Relaxed point defects in Ta2Mo2C3 (C2/m)

Each is one defect in a periodic cell, named by the atoms that it adds and removes. Nearby atoms may have rearranged, and its site needn't be the most stable one. Unless it was free, the lattice is the bulk crystal's, which may come from another functional.

Al in place of one Ta atom (AlC30Mo20Ta19), relaxed in PBEsol:
70
Lattice="-4.0323 7.7073 -5.2027 -4.0323 -7.7073 -5.2027 -10.2244 0 0.0093" pbc="T T T"
Al -14.512 0.002 -9.671
C -15.977 -1.493 -9.119
C -10.915 0.002 -9.124
C -15.977 1.496 -9.119
Mo -12.191 -1.542 -8.508
Mo -7.121 0.002 -8.486
Mo -12.191 1.546 -8.508
Mo -15.248 -4.619 -7.091
Mo -10.146 -3.075 -7.1
Mo -15.248 -1.536 -7.115
Mo -10.133 0.002 -7.112
Mo -15.249 1.54 -7.114
Mo -10.146 3.079 -7.099
Mo -15.248 4.623 -7.091
C -11.418 -4.634 -6.479
C -6.303 -3.077 -6.485
C -11.418 -1.538 -6.478
C -6.301 0.002 -6.488
C -11.419 1.542 -6.478
C -6.304 3.081 -6.485
C -11.419 4.638 -6.478
Ta -7.749 -4.623 -5.867
Ta -12.857 -3.087 -5.867
Ta -7.746 -1.537 -5.877
Ta -12.857 0.001 -5.874
Ta -7.745 1.542 -5.877
Ta -12.857 3.091 -5.866
Ta -7.749 4.627 -5.867
Ta -12.83 -6.186 -5.843
Ta -12.83 6.19 -5.842
C -9.162 -6.186 -5.192
C -14.254 -4.627 -5.193
C -9.142 -3.083 -5.197
C -14.249 -1.542 -5.196
C -9.142 0.002 -5.195
C -14.249 1.546 -5.196
C -9.143 3.087 -5.197
C -14.255 4.631 -5.194
C -9.163 6.191 -5.192
Ta -5.43 -6.163 -4.525
Ta -10.544 -4.63 -4.525
Ta -5.429 -3.078 -4.53
Ta -10.539 -1.546 -4.523
Ta -5.421 0.002 -4.532
Ta -10.54 1.55 -4.523
Ta -5.429 3.082 -4.53
Ta -10.545 4.634 -4.524
Ta -5.43 6.168 -4.525
C -6.864 -4.62 -3.915
C -11.977 -3.095 -3.911
C -6.86 -1.539 -3.921
C -11.974 0.002 -3.92
C -6.86 1.543 -3.921
C -11.978 3.099 -3.911
C -6.864 4.625 -3.915
Mo -3.043 -4.643 -3.299
Mo -8.141 -3.078 -3.293
Mo -3.021 -1.544 -3.305
Mo -8.117 0.002 -3.288
Mo -3.022 1.548 -3.305
Mo -8.141 3.082 -3.293
Mo -3.045 4.647 -3.298
Mo -6.103 -1.531 -1.893
Mo -11.234 0.002 -1.884
Mo -6.102 1.535 -1.893
C -2.281 -1.544 -1.279
C -7.363 0.002 -1.25
C -2.281 1.548 -1.279
Ta -3.725 0.003 -0.674
C -10.227 0.002 0.003

Al in place of one Mo atom (AlC30Mo19Ta20), relaxed in PBEsol:
70
Lattice="-4.0323 7.7073 -5.2027 -4.0323 -7.7073 -5.2027 -10.2244 0 0.0093" pbc="T T T"
C -8.046 0.002 -10.359
Ta -14.586 0.001 -9.723
C -16.016 -1.517 -9.109
C -10.897 0.002 -9.114
C -16.016 1.522 -9.109
Mo -12.183 -1.549 -8.493
Al -7.136 0.003 -8.473
Mo -12.184 1.553 -8.493
Mo -15.23 -4.628 -7.093
Mo -10.147 -3.095 -7.096
Mo -15.204 -1.559 -7.107
Mo -10.184 0.002 -7.085
Mo -15.203 1.564 -7.108
Mo -10.147 3.099 -7.096
Mo -15.229 4.631 -7.093
C -11.414 -4.625 -6.467
C -6.299 -3.081 -6.49
C -11.42 -1.55 -6.47
C -6.283 0.002 -6.542
C -11.42 1.554 -6.47
C -6.299 3.085 -6.49
C -11.414 4.629 -6.467
Ta -12.86 -6.172 -5.865
Ta -7.749 -4.622 -5.869
Ta -12.862 -3.079 -5.869
Ta -7.727 -1.532 -5.873
Ta -12.85 0.002 -5.87
Ta -7.727 1.536 -5.874
Ta -12.862 3.083 -5.869
Ta -7.749 4.626 -5.869
Ta -12.86 6.176 -5.866
C -9.145 -6.161 -5.199
C -4.03 -4.625 -5.189
C -9.132 -3.073 -5.206
C -14.245 -1.541 -5.181
C -9.142 0.002 -5.215
C -14.245 1.545 -5.18
C -9.132 3.077 -5.206
C -4.029 4.629 -5.189
C -9.145 6.165 -5.199
Ta -5.418 0.002 -4.553
Ta -5.429 -6.169 -4.548
Ta -10.543 -4.62 -4.5
Ta -5.428 -3.081 -4.534
Ta -10.53 -1.545 -4.519
Ta -10.53 1.549 -4.518
Ta -5.428 3.085 -4.534
Ta -10.543 4.624 -4.501
Ta -5.429 6.173 -4.548
C -6.87 -4.617 -3.915
C -11.985 -3.073 -3.91
C -6.852 -1.533 -3.92
C -11.972 0.002 -3.917
C -6.852 1.537 -3.92
C -11.985 3.077 -3.91
C -6.87 4.621 -3.915
Mo -3.025 -4.613 -3.297
Mo -8.147 -3.064 -3.29
Mo -3.034 -1.528 -3.299
Mo -8.148 0.002 -3.301
Mo -3.034 1.531 -3.299
Mo -8.146 3.068 -3.29
Mo -3.023 4.617 -3.298
Mo -6.112 -1.541 -1.901
Mo -11.219 0.002 -1.896
Mo -6.111 1.545 -1.901
C -2.278 -1.541 -1.282
C -7.389 0.002 -1.28
C -2.278 1.545 -1.282
Ta -3.726 0.002 -0.661

Al in place of one C atom (AlC29Mo20Ta20), relaxed in PBEsol:
70
Lattice="-4.0323 7.7073 -5.2027 -4.0323 -7.7073 -5.2027 -10.2244 0 0.0093" pbc="T T T"
C -8.073 0 -10.4
Ta -14.599 0 -9.694
C -16.04 -1.554 -9.121
C -10.925 0 -9.121
C -16.04 1.554 -9.121
Mo -12.206 -1.56 -8.506
Mo -7.113 0 -8.516
Mo -12.206 1.56 -8.506
Mo -15.032 -1.937 -7.309
Mo -15.032 1.937 -7.309
Mo -15.249 -4.689 -7.104
Mo -10.152 -3.068 -7.127
Mo -10.142 0 -7.113
Mo -10.152 3.068 -7.127
Mo -15.249 4.689 -7.104
C -11.453 -4.595 -6.491
C -6.32 -3.12 -6.502
C -11.434 -1.529 -6.489
C -11.434 1.529 -6.489
C -6.32 3.12 -6.502
C -11.453 4.595 -6.491
Al -5.659 0 -6.376
Ta -12.879 -6.155 -5.872
Ta -7.756 -4.623 -5.87
Ta -12.882 -3.075 -5.873
Ta -7.757 -1.546 -5.878
Ta -12.937 0 -5.914
Ta -7.757 1.546 -5.878
Ta -12.882 3.075 -5.873
Ta -7.756 4.623 -5.87
Ta -12.879 6.155 -5.872
C -9.162 -6.164 -5.189
C -4.049 -4.624 -5.198
C -9.138 -3.061 -5.218
C -4.118 -1.489 -5.218
C -9.141 0 -5.209
C -4.118 1.489 -5.218
C -9.138 3.061 -5.218
C -4.049 4.624 -5.198
C -9.162 6.164 -5.189
Ta -5.443 -3.057 -4.557
Ta -5.443 3.057 -4.557
Ta -5.443 -6.164 -4.509
Ta -10.548 -4.588 -4.543
Ta -10.548 -1.528 -4.538
Ta -10.548 1.528 -4.538
Ta -10.548 4.588 -4.543
Ta -5.443 6.164 -4.509
Ta -5.346 0 -3.983
C -6.885 -4.609 -3.926
C -11.982 -3.063 -3.927
C -6.888 -1.536 -3.903
C -11.998 0 -3.942
C -6.888 1.536 -3.903
C -11.982 3.063 -3.927
C -6.885 4.609 -3.926
Mo -3.059 -4.605 -3.3
Mo -8.171 -3.076 -3.298
Mo -3.023 -1.527 -3.284
Mo -8.189 0 -3.292
Mo -3.023 1.527 -3.284
Mo -8.171 3.076 -3.298
Mo -3.059 4.605 -3.3
Mo -11.226 0 -1.896
Mo -6.131 -1.549 -1.84
Mo -6.131 1.549 -1.84
C -2.299 -1.531 -1.265
C -2.299 1.531 -1.265
C -7.41 0 -1.249
Ta -3.732 0 -0.669
